Relaxed structures: Na2ScTe2F

In Na2ScTe2F, every Sc atom was replaced by Y, Ce or Pr. Each began in the structure of Na2ScTe2F, and the atoms and the lattice relaxed within its symmetry.

Na2ScTe2F (Cmmm), unstable to distortion according to a learned potential, relaxed in PBE (VASP):
{"group": "Cmmm", "cell": {"a": 8.262, "b": 8.621, "c": 4.383}, "sites": [["F", "2c", 0, 0.5, 0.5], ["Na", "4j", 0, 0.1912, 0.5], ["Sc", "2b", 0, 0.5, 0], ["Te", "4e", 0.25, 0.25, 0]]}

Na2ScTe2F (Cmmm), unstable to distortion according to a learned potential, relaxed in PW91 (GPAW):
{"group": "Cmmm", "cell": {"a": 8.249, "b": 8.604, "c": 4.363}, "sites": [["F", "2c", 0, 0.5, 0.5], ["Na", "4j", 0, 0.19, 0.5], ["Sc", "2b", 0, 0.5, 0], ["Te", "4e", 0.25, 0.25, 0]]}

Na2ScTe2F (Cmmm), unstable to distortion according to a learned potential, relaxed in WC (SIESTA):
{"group": "Cmmm", "cell": {"a": 8.189, "b": 8.487, "c": 4.313}, "sites": [["F", "2c", 0, 0.5, 0.5], ["Na", "4j", 0, 0.1876, 0.5], ["Sc", "2b", 0, 0.5, 0], ["Te", "4e", 0.25, 0.25, 0]]}

Na2YTe2F (Cmmm), unstable to distortion according to a learned potential, relaxed in PW91 (GPAW):
{"group": "Cmmm", "cell": {"a": 8.358, "b": 9.178, "c": 4.5}, "sites": [["F", "2c", 0, 0.5, 0.5], ["Na", "4j", 0, 0.189, 0.5], ["Te", "4e", 0.25, 0.25, 0], ["Y", "2b", 0, 0.5, 0]]}

Na2YTe2F (Cmmm), unstable to distortion according to a learned potential, relaxed in WC (SIESTA):
{"group": "Cmmm", "cell": {"a": 8.291, "b": 9.059, "c": 4.459}, "sites": [["F", "2c", 0, 0.5, 0.5], ["Na", "4j", 0, 0.1866, 0.5], ["Te", "4e", 0.25, 0.25, 0], ["Y", "2b", 0, 0.5, 0]]}

Na2CeTe2F (Cmmm), spin-polarized, unstable to distortion according to a learned potential, relaxed in PBE (VASP):
{"group": "Cmmm", "cell": {"a": 8.435, "b": 9.693, "c": 4.685}, "sites": [["Ce", "2b", 0, 0.5, 0], ["F", "2c", 0, 0.5, 0.5], ["Na", "4j", 0, 0.1959, 0.5], ["Te", "4e", 0.25, 0.25, 0]]}

Na2PrTe2F (Cmmm), held on the lattice of Na2ScTe2F, spin-polarized, relaxed in PBE (VASP):
{"group": "Cmmm", "cell": {"a": 8.264, "b": 8.623, "c": 4.382}, "sites": [["F", "2c", 0, 0.5, 0.5], ["Na", "4j", 0, 0.1801, 0.5], ["Pr", "2b", 0, 0.5, 0], ["Te", "4e", 0.25, 0.25, 0]]}
